Relaxed structures: Pnnm Bi2O2S(021) on R-3m Ba2PCl(01-12)

2 cells of Bi2O2S(021) on 3 of Ba2PCl(01-12), with [100] along [01-1-1]; the film is strained by +2.2% and −1.7% in the plane and +0.2% along its normal. The learned potential PET-MAD placed the film on the substrate, for up to three pairs of terminations. DFT then relaxed up to 6 Å on each side of the interface, with the rest of the substrate held and the rest of the film rigid, and the same atoms of each slab alone.

The interface (36 Ba, 56 Bi, 18 Cl, 56 O, 18 P and 28 S atoms), relaxed in r2SCAN+rVV10:
212
Lattice="0 7.9108 0 -13.9337 0 0 0 0 60.48" pbc="T T F"
Ba -13.931 2.536 7.353
Ba -9.287 2.536 7.353
Ba -4.642 2.536 7.353
P -11.612 1.326 8.787
P -6.967 1.326 8.787
P -2.322 1.326 8.787
Cl -9.291 5.076 9.047
Cl -4.647 5.076 9.047
Cl -0.002 5.076 9.047
Ba -13.93 0.014 10.586
Ba -9.286 0.014 10.586
Ba -4.641 0.014 10.586
Ba -11.61 3.689 10.904
Ba -6.965 3.689 10.904
Ba -2.32 3.689 10.904
P -9.289 2.457 12.65
P -4.645 2.457 12.65
P 0 2.457 12.65
Cl -11.611 6.412 12.65
Cl -6.967 6.412 12.65
Cl -2.322 6.412 12.65
Ba -11.611 1.327 14.483
Ba -6.967 1.327 14.483
Ba -2.322 1.327 14.483
Ba -9.289 4.951 14.602
Ba -4.645 4.951 14.602
Ba 0 4.951 14.602
P -11.611 3.821 16.434
P -6.967 3.821 16.434
P -2.322 3.821 16.434
Cl -9.289 7.776 16.434
Cl -4.645 7.776 16.434
Cl 0 7.776 16.434
Ba -9.289 2.69 18.267
Ba -4.645 2.69 18.267
Ba 0 2.69 18.267
Ba -11.611 6.314 18.386
Ba -6.967 6.314 18.386
Ba -2.322 6.314 18.386
Cl -11.611 1.228 20.218
Cl -6.967 1.228 20.218
Cl -2.322 1.228 20.218
P -9.289 5.184 20.218
P -4.645 5.184 20.218
P 0 5.184 20.218
Ba -11.611 4.053 22.051
Ba -6.967 4.053 22.051
Ba -2.322 4.053 22.051
Ba -9.289 7.678 22.17
Ba -4.645 7.678 22.17
Ba 0 7.678 22.17
P -11.641 6.55 23.934
Cl -9.253 2.485 23.964
P -6.91 6.553 23.994
Cl -4.619 2.531 24.073
Cl -0.071 2.503 24.06
P -2.33 6.588 24.06
Ba -9.309 5.267 25.612
Ba -13.919 5.281 25.785
Ba -4.607 5.265 25.772
Ba -7.008 1.073 25.997
Ba -11.687 1.058 26.052
Ba -2.184 0.988 26.255
Cl -11.557 3.873 27.387
Cl -6.925 3.87 27.411
Cl -2.367 3.866 27.572
P -9.337 7.707 27.566
P -13.814 7.568 27.999
P -4.655 7.577 28.109
Ba -7.458 6.283 29.245
Ba -11.354 6.245 29.321
Ba -1.769 6.065 29.785
Bi -4.574 1.127 30.179
Bi -4.786 5.289 30.999
O -10.364 3.855 31.338
O -9.879 7.132 31.308
O -3.244 7.689 31.262
O -3.179 3.988 31.386
S -6.742 3.768 31.586
S -6.486 7.84 31.697
Bi -9.194 1.023 32.109
Bi -12.216 3.501 32.47
Bi -9.251 5.232 32.477
Bi -12.788 7.525 32.622
O -11.216 1.542 33.037
S -0.655 5.663 32.959
O -4.292 5.748 33.072
S -0.659 1.483 33.184
O -4.132 1.885 33.179
O -11.342 5.44 33.227
Bi -3.083 7.891 33.381
Bi -3.122 3.821 33.517
Bi -6.164 1.927 34.05
Bi -6.244 5.906 34.159
S -8.785 7.792 34.519
O -12.224 3.435 34.728
O -5.181 3.892 34.741
O -12.285 7.475 34.729
S -8.772 3.746 34.836
O -5.249 7.803 34.766
Bi -11.208 1.425 35.354
Bi -11.269 5.348 35.455
Bi -0.457 3.301 35.773
Bi -0.537 7.32 35.801
O -13.273 1.46 36.393
O -6.188 1.909 36.386
O -13.309 5.394 36.363
S -2.682 5.542 36.439
O -6.205 5.859 36.407
S -2.645 1.561 36.458
Bi -5.161 0.063 37.027
Bi -5.161 4.019 37.027
Bi -8.31 2.039 37.31
Bi -8.31 5.995 37.31
O -0.262 3.396 37.995
S -10.739 3.626 37.978
O -7.27 3.89 37.967
O -0.262 7.352 37.995
S -10.739 7.582 37.978
O -7.27 7.846 37.967
Bi -13.16 1.316 38.656
Bi -13.16 5.271 38.656
Bi -2.376 3.288 38.94
Bi -2.376 7.243 38.94
O -1.331 1.419 39.592
S -4.778 1.65 39.597
O -8.242 1.912 39.604
O -1.331 5.374 39.592
S -4.778 5.605 39.597
O -8.242 5.867 39.604
Bi -7.201 0.063 40.26
Bi -7.201 4.019 40.26
Bi -10.35 2.039 40.542
Bi -10.35 5.995 40.542
O -2.302 3.396 41.227
S -12.779 3.626 41.211
O -9.31 3.89 41.199
O -2.302 7.352 41.227
S -12.779 7.582 41.211
O -9.31 7.846 41.199
Bi -1.266 1.316 41.889
Bi -1.266 5.271 41.889
Bi -4.416 3.288 42.173
Bi -4.416 7.243 42.173
O -3.371 1.419 42.824
S -6.818 1.65 42.83
O -10.282 1.912 42.837
O -3.371 5.374 42.824
S -6.818 5.605 42.83
O -10.282 5.867 42.837
Bi -9.241 0.063 43.492
Bi -9.241 4.019 43.492
Bi -12.39 2.039 43.775
Bi -12.39 5.995 43.775
S -0.885 3.626 44.443
O -11.35 3.89 44.432
S -0.885 7.582 44.443
O -11.35 7.846 44.432
O -4.342 3.396 44.46
O -4.342 7.352 44.46
Bi -3.306 1.316 45.121
Bi -3.306 5.271 45.121
Bi -6.456 3.288 45.405
Bi -6.456 7.243 45.405
O -5.411 1.419 46.057
S -8.858 1.65 46.062
O -12.322 1.912 46.069
O -5.411 5.374 46.057
S -8.858 5.605 46.062
O -12.322 5.867 46.069
Bi -11.281 0.063 46.725
Bi -11.281 4.019 46.725
Bi -0.496 2.039 47.007
Bi -0.496 5.995 47.007
O -6.382 3.396 47.692
S -2.925 3.626 47.675
O -13.39 3.89 47.664
O -6.382 7.352 47.692
S -2.925 7.582 47.675
O -13.39 7.846 47.664
Bi -5.187 1.182 48.369
Bi -5.187 5.138 48.369
Bi -8.395 3.29 48.605
Bi -8.395 7.245 48.605
O -7.444 1.401 49.329
O -0.463 1.927 49.286
O -7.444 5.357 49.329
O -0.463 5.882 49.286
S -10.907 1.798 49.376
S -10.907 5.753 49.376
Bi -13.372 0.08 49.94
Bi -13.372 4.036 49.94
Bi -2.665 2.029 50.557
Bi -2.665 5.985 50.557
S -4.987 3.579 50.784
S -4.987 7.534 50.784
O -8.305 3.361 50.92
O -8.305 7.316 50.92
O -1.48 3.882 51.005
O -1.48 7.837 51.005
Bi -7.285 1.364 51.513
Bi -7.285 5.319 51.513
Bi -10.383 3.052 51.764
Bi -10.383 7.007 51.764
O -9.347 1.348 52.425
O -9.347 5.303 52.425
S -13.066 1.752 52.483
S -13.066 5.707 52.483
O -2.369 1.904 52.681
O -2.369 5.859 52.681
Bi -1.137 0.169 53.118
Bi -1.137 4.124 53.118

The strained slab of Pnnm Bi2O2S(021) alone (56 Bi, 56 O and 28 S atoms), relaxed in r2SCAN+rVV10:
140
Lattice="0 7.9108 0 -13.9337 0 0 0 0 35.84" pbc="T T F"
Bi -4.62 1.635 6.816
Bi -4.645 5.579 6.811
O -3.352 3.858 7.209
O -3.321 7.836 7.189
S -6.59 3.878 7.41
S -6.569 7.826 7.431
O -10.257 3.397 7.53
O -10.255 7.347 7.529
Bi -9.194 1.102 8.214
Bi -9.193 5.064 8.215
Bi -12.284 3.382 8.442
Bi -12.289 7.338 8.449
O -4.231 1.861 8.908
O -4.232 5.808 8.899
O -11.331 1.435 9.044
O -11.341 5.388 9.047
S -0.799 1.715 9.096
S -0.825 5.698 9.083
Bi -2.966 3.876 9.295
Bi -2.894 7.823 9.26
Bi -6.189 1.961 10.046
Bi -6.193 5.935 10.046
O -12.199 3.419 10.622
S -8.725 3.841 10.572
O -12.197 7.377 10.626
S -8.728 7.792 10.569
O -5.227 3.896 10.681
O -5.25 7.854 10.697
Bi -11.256 1.343 11.364
Bi -11.255 5.294 11.363
Bi -0.535 3.188 11.653
Bi -0.53 7.147 11.654
O -13.272 1.432 12.286
O -6.211 1.919 12.314
O -13.272 5.386 12.283
O -6.212 5.869 12.313
S -2.704 1.637 12.371
S -2.705 5.59 12.369
Bi -5.166 0.05 12.938
Bi -5.166 4.006 12.938
Bi -8.316 2.026 13.22
Bi -8.316 5.982 13.22
O -0.268 3.383 13.905
S -10.744 3.613 13.888
O -7.276 3.877 13.877
O -0.268 7.339 13.905
S -10.744 7.569 13.888
O -7.276 7.833 13.877
Bi -13.165 1.303 14.567
Bi -13.165 5.258 14.567
Bi -2.381 3.275 14.851
Bi -2.381 7.23 14.851
O -1.337 1.406 15.502
S -4.783 1.637 15.508
O -8.248 1.899 15.514
O -1.337 5.361 15.502
S -4.783 5.592 15.508
O -8.248 5.854 15.514
Bi -7.206 0.05 16.17
Bi -7.206 4.006 16.17
Bi -10.356 2.026 16.453
Bi -10.356 5.982 16.453
O -2.308 3.383 17.138
S -12.784 3.613 17.121
O -9.316 3.877 17.11
O -2.308 7.339 17.138
S -12.784 7.569 17.121
O -9.316 7.833 17.11
Bi -1.272 1.303 17.799
Bi -1.272 5.258 17.799
Bi -4.421 3.275 18.083
Bi -4.421 7.23 18.083
O -3.377 1.406 18.735
S -6.823 1.637 18.74
O -10.288 1.899 18.747
O -3.377 5.361 18.735
S -6.823 5.592 18.74
O -10.288 5.854 18.747
Bi -9.246 0.05 19.403
Bi -9.246 4.006 19.403
Bi -12.396 2.026 19.685
Bi -12.396 5.982 19.685
O -11.356 3.877 20.342
O -11.356 7.833 20.342
O -4.348 3.383 20.37
S -0.891 3.613 20.353
O -4.348 7.339 20.37
S -0.891 7.569 20.353
Bi -3.312 1.303 21.032
Bi -3.312 5.258 21.032
Bi -6.461 3.275 21.316
Bi -6.461 7.23 21.316
O -5.417 1.406 21.967
S -8.863 1.637 21.973
O -12.328 1.899 21.98
O -5.417 5.361 21.967
S -8.863 5.592 21.973
O -12.328 5.854 21.98
Bi -11.286 0.05 22.635
Bi -11.286 4.006 22.635
Bi -0.502 2.026 22.918
Bi -0.502 5.982 22.918
O -6.388 3.383 23.603
S -2.931 3.613 23.586
O -13.396 3.877 23.575
O -6.388 7.339 23.603
S -2.931 7.569 23.586
O -13.396 7.833 23.575
Bi -5.193 1.169 24.279
Bi -5.193 5.125 24.279
Bi -8.4 3.277 24.515
Bi -8.4 7.232 24.515
O -7.45 1.389 25.239
O -0.469 1.914 25.196
O -7.45 5.344 25.239
O -0.469 5.869 25.196
S -10.913 1.785 25.287
S -10.913 5.74 25.287
Bi -13.378 0.067 25.851
Bi -13.378 4.023 25.851
Bi -2.671 2.016 26.468
Bi -2.671 5.972 26.468
S -4.993 3.566 26.695
S -4.993 7.521 26.695
O -8.31 3.348 26.83
O -8.31 7.303 26.83
O -1.485 3.869 26.915
O -1.485 7.824 26.915
Bi -7.291 1.351 27.423
Bi -7.291 5.306 27.423
Bi -10.388 3.039 27.675
Bi -10.388 6.994 27.675
O -9.353 1.335 28.336
O -9.353 5.29 28.336
S -13.071 1.738 28.394
S -13.071 5.694 28.394
O -2.375 1.891 28.591
O -2.375 5.846 28.591
Bi -1.142 0.156 29.028
Bi -1.142 4.111 29.028
